Relaxed surfaces of ScSn2Sr2 (Cmmm)

Miller indices refer to the conventional cell with roughly a = 4.6 Å, b = 29.4 Å, c = 4.8 Å. A slab's termination, or an adsorbate's site, needn't be the most stable one. Unless it was free, the lattice is the bulk crystal's, which may come from another functional.

A (010) slab with Sn2Sr2 beyond the crystal's formula (Sc2Sn6Sr6), relaxed in r2SCAN:
14
Lattice="4.6395 0 0 0 4.8382 0 0 0 33.3235" pbc="T T F"
Sr 0 0 7.809
Sn 2.32 2.419 8.396
Sn 0 2.419 10.277
Sr 2.32 0 11.073
Sr 0 2.419 13.787
Sn 2.32 0 14.652
Sc 0 0 16.662
Sc 2.32 2.419 16.662
Sn 2.32 0 18.671
Sr 0 2.419 19.536
Sr 2.32 0 22.251
Sn 0 2.419 23.047
Sn 2.32 2.419 24.928
Sr 0 0 25.514

A (010) slab with Sc beyond the crystal's formula (Sc4Sn6Sr6), relaxed in r2SCAN:
16
Lattice="4.6395 0 0 0 4.8382 0 0 0 35.7278" pbc="T T F"
Sr 0 2.419 7.687
Sn 2.32 0 8.566
Sc 2.32 2.419 10.549
Sc 0 0 10.562
Sn 2.32 0 12.581
Sr 0 2.419 13.439
Sr 2.32 0 16.168
Sn 0 2.419 16.951
Sn 2.32 2.419 18.777
Sr 0 0 19.559
Sr 2.32 2.419 22.289
Sn 0 0 23.147
Sc 2.32 0 25.166
Sc 0 2.419 25.178
Sn 0 0 27.161
Sr 2.32 2.419 28.041

A (010) slab with Sn2Sr4 beyond the crystal's formula (Sc4Sn10Sr12), relaxed in r2SCAN:
26
Lattice="4.6395 0 0 0 9.6764 0 0 0 33.3235" pbc="T T F"
Sr 0 4.888 7.894
Sr 0 9.626 7.894
Sn 2.32 2.419 8.397
Sn 0 7.257 10.156
Sn 0 2.419 10.318
Sr 2.32 4.932 11.087
Sr 2.32 9.583 11.087
Sr 0 7.257 13.721
Sr 0 2.419 13.776
Sn 2.32 0.009 14.663
Sn 2.32 4.829 14.663
Sc 2.32 7.257 16.641
Sc 0 0 16.662
Sc 2.32 2.419 16.683
Sc 0 4.838 16.662
Sn 2.32 4.847 18.661
Sn 2.32 9.667 18.661
Sr 0 7.257 19.547
Sr 0 2.419 19.603
Sr 2.32 0.094 22.237
Sr 2.32 4.744 22.237
Sn 0 7.257 23.006
Sn 0 2.419 23.168
Sn 2.32 7.257 24.926
Sr 0 0.05 25.43
Sr 0 4.788 25.43
